Relaxed structures: P4/nmm WO3(001) on R-3m Sb2Te3(0001)

3 cells of WO3(001) on 5 of Sb2Te3(0001), with [110] along [10-10]; the film is strained by −1.1% and −4.8% in the plane and +2.0% along its normal. The learned potential PET-MAD placed the film on the substrate, for up to three pairs of terminations. DFT then relaxed up to 6 Å on each side of the interface, with the rest of the substrate held and the rest of the film rigid, and the same atoms of each slab alone.

The strained slab of P4/nmm WO3(001) alone (108 O and 36 W atoms), relaxed in r2SCAN+rVV10:
144
Lattice="0 7.4168 0 -10.7052 -3.7084 0 0 0 38.4" pbc="T T F"
O -9.313 0.564 7.067
O -2.152 0.716 7.076
O -5.736 4.277 7.072
W -9.347 0.503 8.75
W -2.166 0.784 8.76
W -5.775 4.213 8.756
O -4.03 0.995 9.016
O -7.589 4.703 9.021
O -0.449 4.706 9.019
O -9.658 -1.292 9.078
O -7.493 0.291 9.062
O -0.365 0.287 9.077
O -6.09 2.42 9.084
O -1.854 2.577 9.092
O -3.918 3.998 9.07
O -5.42 -1.24 9.172
O -8.989 2.472 9.162
O -2.526 6.233 9.171
W -9.3 -3.192 9.56
W -5.732 0.515 9.562
W -2.204 4.481 9.565
O -9.347 0.601 11.131
O -2.204 0.657 11.137
O -5.779 4.31 11.133
O -9.293 -3.119 11.284
O -5.728 0.592 11.286
O -2.166 4.393 11.287
W -9.359 0.544 12.869
W -2.222 0.547 12.873
W -5.79 4.252 12.87
O -9.666 -1.205 13.18
O -5.427 -1.203 13.24
O -7.543 0.368 13.217
O -0.407 0.368 13.217
O -3.973 1.081 13.213
O -8.995 2.506 13.24
O -6.098 2.504 13.18
O -1.859 2.506 13.24
O -3.975 4.076 13.217
O -7.541 4.789 13.213
O -0.404 4.789 13.213
O -2.529 6.212 13.18
W -9.297 -3.165 13.533
W -5.729 0.543 13.533
W -2.161 4.251 13.533
O -9.343 0.618 15.147
O -2.206 0.618 15.147
O -5.775 4.326 15.147
O -9.324 -3.089 15.276
O -5.756 0.62 15.276
O -2.188 4.328 15.276
W -9.355 0.543 16.889
W -2.219 0.543 16.889
W -5.787 4.251 16.889
O -9.666 -1.205 17.178
O -5.427 -1.203 17.238
O -7.543 0.368 17.215
O -0.407 0.368 17.215
O -3.973 1.081 17.211
O -8.995 2.506 17.238
O -6.098 2.504 17.178
O -1.859 2.506 17.238
O -3.975 4.076 17.215
O -7.541 4.789 17.211
O -0.404 4.789 17.211
O -2.529 6.212 17.178
W -9.297 -3.165 17.531
W -5.729 0.543 17.531
W -2.161 4.251 17.531
O -9.343 0.618 19.145
O -2.206 0.618 19.145
O -5.775 4.326 19.145
O -9.324 -3.089 19.274
O -5.756 0.62 19.274
O -2.188 4.328 19.274
W -9.355 0.543 20.887
W -2.219 0.543 20.887
W -5.787 4.251 20.887
O -9.666 -1.205 21.176
O -5.427 -1.203 21.236
O -7.543 0.368 21.213
O -0.407 0.368 21.213
O -3.973 1.081 21.209
O -8.995 2.506 21.236
O -6.098 2.504 21.176
O -1.859 2.506 21.236
O -3.975 4.076 21.213
O -7.541 4.789 21.209
O -0.404 4.789 21.209
O -2.529 6.212 21.176
W -9.297 -3.165 21.529
W -5.729 0.543 21.529
W -2.161 4.251 21.529
O -9.343 0.618 23.143
O -2.206 0.618 23.143
O -5.775 4.326 23.143
O -9.324 -3.089 23.272
O -5.756 0.62 23.272
O -2.188 4.328 23.272
W -9.355 0.543 24.885
W -2.219 0.543 24.885
W -5.787 4.251 24.885
O -9.666 -1.205 25.174
O -5.427 -1.203 25.234
O -7.543 0.368 25.211
O -0.407 0.368 25.211
O -3.973 1.081 25.207
O -8.995 2.506 25.234
O -6.098 2.504 25.174
O -1.859 2.506 25.234
O -3.975 4.076 25.211
O -7.541 4.789 25.207
O -0.404 4.789 25.207
O -2.529 6.212 25.174
W -9.297 -3.165 25.527
W -5.729 0.543 25.527
W -2.161 4.251 25.527
O -9.347 0.635 27.129
O -2.21 0.635 27.129
O -5.778 4.343 27.129
O -9.307 -3.085 27.267
O -5.739 0.623 27.267
O -2.171 4.332 27.267
W -9.349 0.58 28.847
W -2.212 0.58 28.847
W -5.781 4.289 28.847
O -9.65 -1.17 29.253
O -5.436 -1.228 29.327
O -9.004 2.48 29.327
O -6.081 2.538 29.253
O -1.867 2.481 29.327
O -2.513 6.246 29.253
O -7.59 0.361 29.363
O -0.453 0.361 29.363
O -3.926 1.043 29.377
O -4.022 4.069 29.363
O -7.495 4.751 29.377
O -0.358 4.751 29.377
W -9.308 -3.142 29.652
W -5.74 0.566 29.652
W -2.172 4.275 29.652
O -9.323 -3.074 31.336
O -5.755 0.634 31.336
O -2.187 4.342 31.336
